Relaxed structures from a DFT study of these cases:
- an O vacancy near the interface of amorphous Al2O3 on amorphous InGaZn4O7
- an O vacancy with 2 N in place of 2 O beside it near the interface of amorphous Al2O3 on amorphous InGaZn4O7

They can include metastable forms and reference structures, such as a clean host or a free molecule. Learned potentials proposed many of the starting structures, and made any amorphous part.

A periodic cell (Al52Ga11In11N2O152Zn44, charge +4), relaxed in r2SCAN:
272
Lattice="11 0 0 0 11 0 0 0 25.5228" pbc="T T T"
Al 3.657 1.358 0.042
Zn 3.592 4.405 0.097
Zn 0.587 1.338 0.238
O 5.563 3.958 0.184
O 8.559 7.721 0.169
Al 10.698 4.574 0.38
Zn 2.235 6.995 0.417
Zn 5.098 8.651 0.387
Ga 6.66 0.486 0.537
Zn 10.506 7.896 0.488
O 6.998 9.71 0.593
In 7.549 5.792 0.687
O 3.217 8.85 0.794
Zn 8.629 2.313 1.429
O 6.014 7.193 1.42
O 2.991 5.609 1.455
O 3.958 1.899 1.7
O 10.435 1.568 1.835
O 6.881 1.364 2.135
O 7.772 3.976 2.089
O 0.886 7.605 2.104
In 7.739 8.431 2.137
O 10.858 4.47 2.172
In 5.726 3.196 2.279
Zn 4.471 6.528 2.381
Zn 1.359 5.697 2.6
O 8.706 6.597 2.579
Zn 2.382 8.901 2.632
Zn 10.683 10.887 2.751
Ga 3.063 0.972 3.038
O 9.542 9.347 2.961
O 1.672 10.698 3
Zn 0.339 2.772 3.188
O 4.905 4.887 3.314
Zn 10.496 7.676 3.526
In 8.959 4.816 3.648
O 3.806 7.91 3.625
O 6.958 9.573 3.672
Zn 6.315 0.602 3.84
O 2.164 2.419 3.849
O 4.396 10.98 3.814
O 5.452 2.503 4.395
Zn 5.253 8.975 4.442
O 1.969 5.465 4.46
In 3.464 3.86 4.621
Ga 8.665 10.009 4.609
O 10.209 3.366 4.739
O 10.303 0.167 4.775
Zn 5.765 5.784 4.816
O 0.974 8.416 4.842
Zn 1.107 10.375 5.024
O 9.975 6.339 5.053
Zn 2.64 7.293 5.084
O 7.677 0.441 5.34
O 7.58 5.024 5.284
O 6.378 7.406 5.578
Zn 4.295 0.572 5.675
In 0.391 4.85 5.75
Zn 9.417 1.591 5.852
Ga 8.158 6.878 5.905
O 8.944 8.669 5.857
O 4.66 4.684 6.075
O 2.425 0.241 6.175
In 6.444 3.27 6.152
O 5 9.776 6.216
In 10.812 8.002 6.572
O 1.811 3.603 6.706
O 3.307 7.694 6.846
Zn 1.485 1.702 6.865
Zn 6.632 10.787 6.859
O 5.404 1.47 7.055
O 8.176 2.444 7.127
Zn 5.368 8.137 7.219
O 0.592 6.187 7.442
Zn 2.893 9.603 7.353
O 10.719 1.49 7.563
O 8.702 6.851 7.745
O 0.897 9.327 7.68
Zn 4.676 5.151 7.936
O 6.233 4.036 8.22
Zn 2.332 6.87 8.248
O 6.733 9.601 8.38
Zn 4.184 1.202 8.53
Zn 9.666 2.841 8.457
Ga 1.955 3.854 8.547
Zn 0.096 10.833 8.519
O 5.606 6.766 8.559
Zn 6.915 2.282 8.694
Zn 7.299 5.628 8.737
Zn 10.276 5.735 8.887
O 2.59 2.178 8.98
O 3.82 10.329 8.951
O 3.127 5.14 9.115
In 8.287 8.459 9.111
O 8.825 4.477 9.232
O 0.434 4.043 9.536
O 9.501 10.107 9.575
O 5.639 1.409 9.921
O 2.482 7.627 9.983
Zn 5.649 10.23 9.97
O 8.557 2.042 10.069
O 1.121 10.975 10.214
O 10.415 7.075 10.292
Zn 5.561 7.304 10.404
O 7.542 7.043 10.468
Ga 8.509 0.318 10.659
In 2.818 9.64 10.701
In 2.038 1.714 10.944
Ga 8.407 3.75 10.902
Zn 3.509 5.256 11.048
Ga 1.054 7.257 11.016
O 4.755 8.885 11.208
Zn 10.737 9.895 11.172
O 7.149 10.313 11.227
Ga 5.404 2.471 11.366
O 6.652 3.847 11.411
Zn 0.366 4.419 11.461
O 3.748 3.337 11.676
Zn 8.99 6.884 11.787
O 9.521 4.874 11.878
O 3.26 0.377 11.962
O 4.933 6.144 12.015
O 1.108 8.816 11.992
O 9.663 0.245 12.123
O 0.638 2.622 12.22
O 1.672 5.808 12.181
O 9.305 8.546 12.739
Zn 6.452 5.238 12.787
Zn 4.755 7.934 12.897
Zn 7.691 9.571 12.907
O 5.571 1.55 13.049
Ga 10.121 1.737 12.996
O 8.557 2.713 13.227
Al 3.994 0.719 13.498
Zn 4.084 3.627 13.632
Zn 10.945 8.891 13.63
O 3.021 7.841 13.746
Zn 9.289 4.62 13.813
O 7.925 6.027 13.821
Al 1.849 6.552 13.827
O 6.332 8.391 14.025
Ga 7.016 2.157 14.115
Zn 1.392 2.696 14.203
O 6.09 3.861 14.325
O 3.191 2.025 14.367
O 7.117 10.801 14.447
O 0.034 4.242 14.516
O 0.331 7.113 14.485
O 4.154 10.198 14.452
O 10.96 1.423 14.559
O 1.249 9.902 14.722
Al 2.792 9.103 14.943
Al 7.303 7.222 14.998
N 3.325 4.723 15.14
Al 5.753 9.827 15.169
N 2.707 5.782 15.383
Al 0.247 0.057 15.57
O 9.641 10.351 15.721
Al 8.096 0.159 15.844
O 7.819 1.863 15.893
Al 6.217 4.45 16.012
O 6.211 6.228 16.046
Al 10.457 7.182 15.972
O 8.749 7.801 16.006
Al 0.018 4.068 16.239
O 1.587 3.132 16.367
O 2.875 8.308 16.527
O 5.481 0.167 16.568
O 5.025 3.209 16.628
O 6.049 8.72 16.552
Al 3.309 3.555 16.676
O 7.74 4.234 16.85
O 10.3 5.647 16.792
O 0.717 0.456 17.149
O 0.028 8.436 17.076
Al 9.331 9.251 17.136
O 10.051 3.131 17.31
Al 3.193 6.466 17.425
O 7.822 10.384 17.413
Al 5.168 1.617 17.508
Al 8.232 2.608 17.511
Al 1.474 1.867 17.648
Al 8.774 5.37 17.713
Al 6.208 7.31 17.676
O 3.299 1.614 17.85
Al 1.662 8.7 17.832
O 2.994 4.705 17.949
Al 6.094 10.043 17.865
O 4.796 6.467 18.319
O 6.565 2.345 18.408
O 7.671 6.557 18.415
O 2.119 7.169 18.58
O 2.223 10.049 18.825
O 9.069 1.766 18.92
O 9.592 9.584 18.859
O 1.168 2.867 19.049
O 5.827 8.736 19.008
O 5.158 0.276 19.139
Al 3.342 0.354 19.24
Al 10.308 3.113 19.212
O 9.127 4.544 19.254
Al 9.252 0.178 19.566
Al 2.528 4.169 19.632
Al 5.887 3.142 19.82
Al 5.108 5.957 20.033
O 4.048 3.1 20.076
O 6.433 4.782 20.067
O 1.065 5.257 20.079
Al 10.016 8.518 20.146
Al 8.09 5.657 20.237
O 0.73 8.415 20.203
O 10.841 0.316 20.433
Al 1.941 6.947 20.352
O 9.171 7.08 20.435
Al 1.282 10.11 20.534
O 3.503 5.572 20.591
Al 4.996 8.642 20.576
O 7.832 10.87 20.59
O 2.567 0.383 20.824
Al 6.175 0.378 20.837
O 10.53 3.035 21.027
O 3.264 8.334 20.951
O 5.824 7.158 21.136
O 5.972 2.081 21.205
Al 0.56 4.386 21.502
O 5.292 10.044 21.566
O 9.574 9.237 21.698
Al 10.8 1.472 21.826
Al 4.302 2.631 21.874
O 2.214 3.765 22.007
O 8.399 5.565 22.058
O 1.814 6.619 22.147
Al 9.018 7.306 22.224
Al 8.41 10.468 22.32
O 1.032 10.04 22.43
Al 3.288 5.344 22.533
Al 2.421 0.318 22.645
O 9.256 1.128 22.586
O 4.02 1.157 22.799
O 4.737 4.116 22.784
Al 2.957 8.08 22.759
O 6.856 0.302 23.007
O 1.15 1.628 22.991
O 10.784 4.818 23.023
O 7.615 8.005 22.958
O 4.211 6.842 23.115
Al 5.972 7.237 23.083
O 10.443 7.489 23.276
O 7.551 3.388 23.399
Al 8.953 4.588 23.394
Al 10.644 9.304 23.435
Al 5.105 10.567 23.39
O 3.315 9.834 23.489
Al 7.894 1.671 23.584
Al 0.824 6.358 23.702
Al 1.704 3.278 23.823
Al 6.047 4.247 24.003
O 8.987 9.932 23.961
O 2.292 5.085 24.088
O 5.755 8.87 24.083
O 6.565 5.907 24.174
O 1.95 7.86 24.238
Al 7.704 8.874 24.584
O 3.115 2.766 24.747
Al 2.142 9.571 25.028
O 5.076 0.407 25.096
O 0.455 3.17 25.144
O 0.32 9.524 25.137
O 9.078 4.706 25.169
O 8.017 1.476 25.299
O 2.204 0.34 25.454
O 0.349 6.147 25.457

A periodic cell (Al52Ga11In11N2O152Zn44, charge +4), relaxed in r2SCAN:
272
Lattice="11 0 0 0 11 0 0 0 25.5228" pbc="T T T"
Al 3.626 1.362 0.041
Zn 3.552 4.383 0.067
Zn 0.557 1.331 0.226
O 5.52 3.924 0.185
O 8.556 7.743 0.17
Al 10.69 4.566 0.371
Zn 2.235 7.002 0.423
Zn 5.092 8.651 0.391
Ga 6.636 0.492 0.521
Zn 10.505 7.899 0.458
O 6.98 9.717 0.585
In 7.556 5.811 0.691
O 3.212 8.86 0.789
Zn 8.611 2.312 1.406
O 2.988 5.598 1.437
O 6.015 7.199 1.423
O 3.928 1.907 1.698
O 10.415 1.565 1.832
O 6.864 1.367 2.119
O 7.758 3.976 2.079
O 0.889 7.606 2.085
In 7.74 8.446 2.13
O 10.854 4.462 2.164
In 5.708 3.194 2.27
Zn 4.468 6.516 2.364
Zn 1.354 5.692 2.58
O 8.703 6.6 2.572
Zn 2.382 8.903 2.627
Zn 10.691 10.891 2.758
Ga 3.059 0.964 3.045
O 9.543 9.351 2.959
O 1.671 10.693 3.008
Zn 0.333 2.765 3.178
O 4.895 4.881 3.309
Zn 10.489 7.669 3.498
In 8.951 4.81 3.636
O 3.815 7.909 3.604
O 6.964 9.58 3.67
Zn 6.326 0.598 3.829
O 4.405 10.973 3.802
O 2.151 2.405 3.868
O 5.443 2.492 4.399
O 1.967 5.462 4.44
Zn 5.254 8.977 4.431
In 3.46 3.854 4.618
Ga 8.672 10.011 4.607
O 10.208 3.365 4.732
O 10.316 0.165 4.781
Zn 5.763 5.776 4.806
O 0.972 8.399 4.811
O 9.964 6.337 5.036
Zn 1.115 10.352 5.045
Zn 2.642 7.289 5.05
O 7.688 0.447 5.338
O 7.576 5.012 5.275
O 6.382 7.398 5.56
Zn 4.338 0.581 5.667
In 0.386 4.857 5.729
Zn 9.416 1.594 5.848
Ga 8.158 6.873 5.893
O 8.94 8.667 5.853
O 2.463 0.257 6.145
O 4.661 4.679 6.068
In 6.451 3.263 6.151
O 5.04 9.778 6.215
In 10.815 8.013 6.544
Zn 1.462 1.717 6.722
O 1.824 3.611 6.676
O 3.318 7.715 6.801
Zn 6.668 10.773 6.873
O 5.44 1.462 7.065
O 8.191 2.452 7.134
Zn 5.379 8.128 7.2
Zn 2.911 9.617 7.342
O 0.584 6.201 7.415
O 10.747 1.516 7.534
O 0.891 9.407 7.573
O 8.689 6.836 7.733
Zn 4.669 5.131 7.928
O 6.222 4.022 8.224
Zn 2.355 6.846 8.175
O 6.799 9.6 8.406
Zn 4.208 1.21 8.53
Zn 9.691 2.854 8.457
Ga 1.951 3.829 8.521
O 5.59 6.758 8.542
Zn 0.12 10.872 8.504
Zn 6.931 2.275 8.695
Zn 7.281 5.626 8.729
Zn 10.236 5.739 8.837
O 3.859 10.335 8.929
O 2.654 2.214 9.024
O 3.101 5.15 9.088
In 8.355 8.441 9.14
O 8.799 4.478 9.232
O 0.396 4.035 9.457
O 9.545 10.125 9.591
O 2.411 7.73 9.849
O 5.672 1.387 9.94
Zn 5.696 10.219 9.975
O 8.587 2.035 10.079
O 1.176 0.018 10.193
O 10.326 7.132 10.219
Zn 5.559 7.297 10.383
O 7.528 7.039 10.475
Ga 8.514 0.308 10.663
In 2.852 9.652 10.672
Ga 8.403 3.747 10.899
Ga 0.999 7.299 10.868
In 2.112 1.736 10.978
Zn 3.531 5.205 11.007
O 4.766 8.875 11.187
Zn 10.819 9.999 11.174
O 7.178 10.294 11.277
Ga 5.426 2.446 11.388
O 6.651 3.841 11.41
Zn 0.349 4.389 11.387
O 3.767 3.312 11.686
Zn 8.96 6.885 11.809
O 9.532 4.879 11.859
O 3.287 0.345 11.985
O 1.663 5.829 11.96
O 4.911 6.146 11.998
O 1.096 8.793 11.951
O 9.652 0.211 12.156
O 0.636 2.614 12.201
Zn 6.432 5.243 12.77
Zn 4.831 7.964 12.894
O 9.284 8.453 12.909
Ga 10.122 1.731 12.994
Zn 7.779 9.646 12.985
O 5.598 1.534 13.081
O 8.554 2.7 13.207
Al 4.021 0.698 13.52
Al 1.983 6.497 13.6
Zn 0.005 8.783 13.607
Zn 4.089 3.617 13.689
O 3.076 7.839 13.714
Zn 9.275 4.595 13.79
O 7.92 6.006 13.8
Ga 7.03 2.17 14.145
O 6.354 8.412 14.075
Zn 1.389 2.666 14.209
O 3.188 2.018 14.339
O 6.082 3.896 14.317
O 0.529 6.976 14.445
O 10.976 1.351 14.534
O 10.979 4.143 14.517
N 3.043 5.199 14.535
O 4.19 10.184 14.488
O 7.181 10.818 14.558
O 1.236 9.821 14.749
Al 2.822 9.063 14.937
Al 7.39 7.24 14.98
Al 5.807 9.838 15.228
Al 0.244 0.014 15.581
N 3.277 5.337 15.758
O 7.795 1.928 15.903
Al 10.637 7.057 15.911
O 9.602 10.366 15.895
Al 8.067 0.218 16.033
Al 6.224 4.521 16.001
O 8.922 7.702 15.954
O 6.259 6.311 16.052
Al 0.006 4.001 16.238
O 1.635 3.191 16.379
O 4.976 3.262 16.538
O 2.992 8.278 16.519
O 5.463 0.166 16.609
O 6.421 8.85 16.628
Al 3.304 3.685 16.794
O 7.753 4.293 16.844
O 10.378 5.591 16.808
O 0.186 8.347 17.013
O 0.788 0.475 17.113
Al 9.531 9.053 17.074
O 10.051 3.055 17.302
Al 5.137 1.676 17.458
Al 8.192 2.657 17.546
Al 3.312 6.432 17.49
Al 1.499 1.895 17.655
Al 8.81 5.414 17.704
Al 6.285 7.381 17.71
Al 1.79 8.685 17.822
O 7.794 10.864 17.761
O 3.319 1.659 17.876
Al 6.139 10.166 17.991
O 3.015 4.709 18.143
O 4.904 6.446 18.333
O 6.485 2.444 18.366
O 7.741 6.614 18.42
O 2.228 7.181 18.603
O 9.491 9.444 18.764
O 2.271 10.065 18.796
O 8.976 1.861 19.004
O 5.768 8.765 18.996
O 1.152 2.861 19.069
O 5.162 0.315 19.209
Al 10.291 3.096 19.214
O 9.154 4.564 19.226
Al 9.015 0.138 19.308
Al 3.358 0.385 19.256
Al 5.884 3.152 19.842
Al 2.515 4.149 19.788
O 4.058 3.085 20.144
O 6.461 4.789 20.087
O 1.046 5.301 20.096
Al 5.131 5.956 20.065
O 0.719 8.441 20.134
Al 9.998 8.517 20.134
Al 8.125 5.644 20.244
O 10.716 0.268 20.301
Al 1.931 6.969 20.359
O 9.223 7.044 20.461
Al 1.21 10.154 20.461
O 3.53 5.581 20.645
Al 4.962 8.649 20.581
O 7.784 10.806 20.566
O 2.493 0.416 20.79
Al 6.169 0.382 20.931
O 10.5 3.045 21.023
O 3.245 8.331 20.963
O 5.82 7.183 21.148
O 6.023 2.107 21.235
Al 0.493 4.418 21.491
O 5.244 10.034 21.585
Al 10.753 1.432 21.725
O 9.551 9.202 21.693
Al 4.358 2.619 21.905
O 2.165 3.8 21.943
O 8.382 5.561 22.07
O 1.794 6.647 22.155
Al 9.016 7.307 22.235
Al 8.414 10.47 22.27
O 0.97 10.077 22.376
O 9.229 1.122 22.544
Al 3.275 5.352 22.535
Al 2.375 0.326 22.603
O 4.002 1.135 22.764
O 4.719 4.111 22.815
Al 2.939 8.078 22.764
O 1.106 1.636 22.929
O 6.828 0.304 22.958
O 10.758 4.828 23.032
O 7.605 7.984 22.981
O 4.197 6.844 23.135
Al 5.958 7.238 23.094
O 10.431 7.498 23.299
O 7.536 3.386 23.413
Al 8.933 4.584 23.403
Al 10.623 9.319 23.417
Al 5.06 10.552 23.392
O 3.26 9.843 23.482
Al 7.881 1.663 23.556
Al 0.811 6.361 23.706
Al 1.658 3.262 23.777
O 8.963 9.95 23.933
Al 6.035 4.244 24.026
O 2.264 5.065 24.064
O 5.732 8.879 24.08
O 6.545 5.904 24.199
O 1.936 7.861 24.251
Al 7.695 8.886 24.575
O 3.074 2.744 24.707
Al 2.123 9.579 25.03
O 5.049 0.417 25.082
O 0.426 3.158 25.123
O 0.302 9.543 25.116
O 9.065 4.708 25.176
O 7.999 1.464 25.275
O 2.18 0.34 25.476
O 0.344 6.139 25.459

A periodic cell (Al52Ga11In11N2O152Zn44, charge +4), relaxed in r2SCAN:
272
Lattice="11 0 0 0 11 0 0 0 25.5228" pbc="T T T"
Al 3.627 1.354 0.025
Zn 3.557 4.383 0.062
Zn 0.565 1.332 0.218
O 5.522 3.912 0.17
O 8.556 7.731 0.173
Al 10.693 4.568 0.381
Zn 2.23 6.988 0.412
Zn 5.091 8.644 0.394
Ga 6.633 0.484 0.523
Zn 10.505 7.885 0.467
O 6.982 9.709 0.584
In 7.553 5.802 0.68
O 3.206 8.844 0.783
Zn 8.609 2.309 1.4
O 2.986 5.593 1.438
O 6.013 7.192 1.427
O 3.933 1.895 1.684
O 10.418 1.568 1.825
O 6.862 1.366 2.116
O 7.762 3.981 2.069
O 0.888 7.599 2.099
In 7.74 8.437 2.13
O 10.855 4.466 2.174
In 5.708 3.197 2.257
Zn 4.458 6.523 2.367
Zn 1.362 5.691 2.595
O 8.715 6.602 2.583
Zn 2.377 8.9 2.622
Zn 10.679 10.889 2.739
Ga 3.055 0.972 3.032
O 9.542 9.347 2.955
O 1.667 10.695 2.997
Zn 0.335 2.762 3.18
O 4.892 4.886 3.302
Zn 10.492 7.672 3.513
In 8.961 4.809 3.631
O 3.803 7.91 3.617
O 6.957 9.582 3.658
Zn 6.306 0.613 3.832
O 4.387 10.984 3.818
O 2.159 2.414 3.854
O 5.453 2.511 4.375
Zn 5.26 8.973 4.422
O 1.969 5.463 4.458
In 3.466 3.855 4.62
Ga 8.663 10.012 4.598
O 10.206 3.362 4.734
O 10.304 0.168 4.765
Zn 5.767 5.777 4.79
O 0.965 8.413 4.843
Zn 1.101 10.372 5.016
O 9.978 6.335 5.056
Zn 2.633 7.297 5.074
O 7.682 0.454 5.317
O 7.583 5.02 5.266
O 6.377 7.397 5.556
Zn 4.283 0.54 5.686
In 0.392 4.842 5.748
Zn 9.42 1.599 5.824
Ga 8.156 6.874 5.886
O 8.934 8.672 5.85
In 6.444 3.272 6.134
O 4.667 4.687 6.07
O 2.412 0.22 6.193
O 5.051 9.773 6.204
In 10.8 7.979 6.565
O 1.815 3.604 6.71
O 3.293 7.713 6.84
Zn 1.502 1.703 6.889
Zn 6.654 10.808 6.85
O 5.398 1.481 7.037
O 8.171 2.435 7.107
Zn 5.333 8.128 7.181
O 0.607 6.173 7.448
Zn 2.842 9.599 7.388
O 10.72 1.488 7.553
O 8.722 6.854 7.726
O 0.861 9.3 7.701
Zn 4.712 5.171 7.929
O 6.264 4.051 8.213
Zn 2.338 6.876 8.256
Zn 9.657 2.83 8.428
O 6.776 9.71 8.429
Zn 4.193 1.196 8.516
Ga 1.985 3.88 8.547
O 5.646 6.801 8.537
Zn 0.066 10.827 8.506
Zn 6.92 2.279 8.673
Zn 7.338 5.631 8.731
Zn 10.34 5.724 8.93
O 3.825 10.334 8.941
O 2.612 2.192 8.964
O 3.17 5.157 9.106
In 8.281 8.466 9.05
O 8.876 4.473 9.211
O 0.502 4.047 9.593
O 9.495 10.09 9.598
O 5.641 1.427 9.911
O 2.528 7.638 9.986
Zn 5.678 10.268 10.007
O 8.565 2.037 10.052
O 1.127 10.989 10.179
O 10.488 7.044 10.345
O 7.571 7.062 10.444
Zn 5.575 7.335 10.384
Ga 8.506 0.315 10.663
In 2.835 9.665 10.698
In 2.002 1.741 10.907
Ga 8.44 3.745 10.882
Zn 3.528 5.287 11.057
Ga 1.133 7.243 11.062
O 4.778 8.92 11.202
Zn 10.769 9.911 11.163
Ga 5.428 2.521 11.327
O 7.122 10.416 11.338
O 6.68 3.889 11.369
Zn 0.397 4.451 11.516
O 3.791 3.386 11.697
Zn 9.018 6.909 11.77
O 9.527 4.873 11.874
O 3.226 0.435 11.967
O 4.969 6.194 12.004
O 1.142 8.843 11.967
O 9.677 0.23 12.117
O 0.629 2.616 12.228
O 1.767 5.796 12.19
Zn 6.501 5.295 12.735
O 9.303 8.519 12.818
Zn 4.819 7.991 12.902
Ga 10.104 1.728 12.996
Zn 7.759 9.652 12.976
O 5.553 1.637 13.064
O 8.534 2.693 13.195
Al 3.987 0.782 13.485
Zn 4.304 3.547 13.629
Zn 0.01 8.762 13.596
O 3.079 7.847 13.732
Zn 9.238 4.616 13.798
O 7.93 6.061 13.819
Al 2.062 6.423 13.913
Ga 7.051 2.103 14.144
O 6.359 8.459 14.078
Zn 1.355 2.682 14.176
O 6.134 3.932 14.307
O 3.203 2.132 14.383
O 0.463 6.971 14.426
O 4.199 10.266 14.396
O 10.935 4.155 14.515
O 7.151 10.895 14.54
O 10.926 1.388 14.56
O 1.2 9.885 14.665
Al 2.81 9.179 14.869
Al 7.37 7.277 15.008
N 3.012 4.983 15.078
Al 5.771 9.879 15.219
Al 0.202 0.019 15.561
N 2.839 6.086 15.699
O 7.787 1.936 15.92
Al 10.624 7.044 15.922
O 9.562 10.364 15.887
Al 6.237 4.534 16
O 8.918 7.705 15.973
Al 8.032 0.22 16.056
O 6.236 6.324 16.057
Al 10.938 3.957 16.228
O 1.533 3.094 16.347
O 4.942 3.296 16.485
Al 3.217 3.615 16.49
O 3.063 8.686 16.501
O 5.465 0.189 16.599
O 6.428 8.87 16.611
O 10.367 5.571 16.815
O 7.74 4.297 16.868
O 0.206 8.351 16.991
O 0.755 0.415 17.112
Al 9.554 9.056 17.073
O 10.004 3.029 17.321
Al 5.093 1.706 17.426
Al 8.162 2.65 17.567
Al 3.34 6.294 17.621
Al 1.493 1.829 17.651
Al 8.805 5.416 17.721
Al 6.279 7.388 17.714
Al 1.843 8.765 17.748
O 7.774 10.881 17.787
O 3.301 1.583 17.851
O 3.019 4.583 17.958
Al 6.116 10.174 17.992
O 6.439 2.45 18.346
O 4.938 6.393 18.368
O 7.732 6.613 18.427
O 2.251 7.228 18.547
O 9.492 9.443 18.764
O 2.222 10.075 18.858
O 8.934 1.868 19.046
O 1.15 2.834 19.041
O 5.753 8.748 18.977
O 5.152 0.282 19.23
Al 10.279 3.08 19.216
O 9.166 4.566 19.238
Al 8.997 0.135 19.318
Al 3.352 0.371 19.277
Al 2.527 4.101 19.667
Al 5.868 3.13 19.845
O 1.094 5.268 20.04
O 4.039 3.055 20.105
O 6.481 4.753 20.116
Al 5.17 5.931 20.1
Al 9.996 8.51 20.136
O 0.713 8.414 20.177
O 10.703 0.264 20.308
Al 8.136 5.627 20.264
Al 1.933 6.977 20.326
O 9.217 7.039 20.463
Al 1.2 10.149 20.472
O 3.538 5.546 20.576
Al 4.968 8.635 20.574
O 7.771 10.788 20.575
O 2.485 0.427 20.816
Al 6.155 0.365 20.936
O 3.252 8.304 20.947
O 10.53 3.041 21.016
O 5.984 2.088 21.236
O 5.841 7.179 21.151
Al 0.548 4.407 21.467
O 5.239 10.012 21.594
Al 10.751 1.428 21.732
O 9.545 9.193 21.697
Al 4.301 2.613 21.894
O 2.2 3.768 21.96
O 8.395 5.555 22.083
O 1.801 6.606 22.124
Al 9.018 7.303 22.238
Al 8.411 10.462 22.274
O 0.959 10.079 22.389
O 9.221 1.12 22.541
Al 3.275 5.33 22.511
Al 2.363 0.323 22.623
Al 2.945 8.059 22.748
O 3.99 1.13 22.785
O 4.725 4.105 22.789
O 1.091 1.634 22.948
O 6.822 0.293 22.963
O 10.788 4.806 23.011
O 7.608 7.976 22.99
O 4.201 6.824 23.104
Al 5.96 7.233 23.099
O 10.439 7.484 23.293
O 7.545 3.382 23.405
Al 8.961 4.564 23.396
Al 10.621 9.306 23.42
Al 5.054 10.539 23.394
O 3.259 9.824 23.474
Al 7.873 1.657 23.554
Al 0.819 6.347 23.694
Al 1.652 3.265 23.783
O 8.965 9.943 23.938
Al 6.037 4.234 24.008
O 2.273 5.067 24.061
O 5.727 8.864 24.084
O 6.533 5.897 24.201
O 1.941 7.842 24.228
Al 7.697 8.88 24.579
O 3.068 2.745 24.711
Al 2.124 9.562 25.017
O 5.046 0.396 25.085
O 0.429 3.163 25.134
O 0.306 9.517 25.12
O 9.076 4.707 25.168
O 7.993 1.459 25.273
O 2.179 0.329 25.449
O 0.35 6.135 25.454
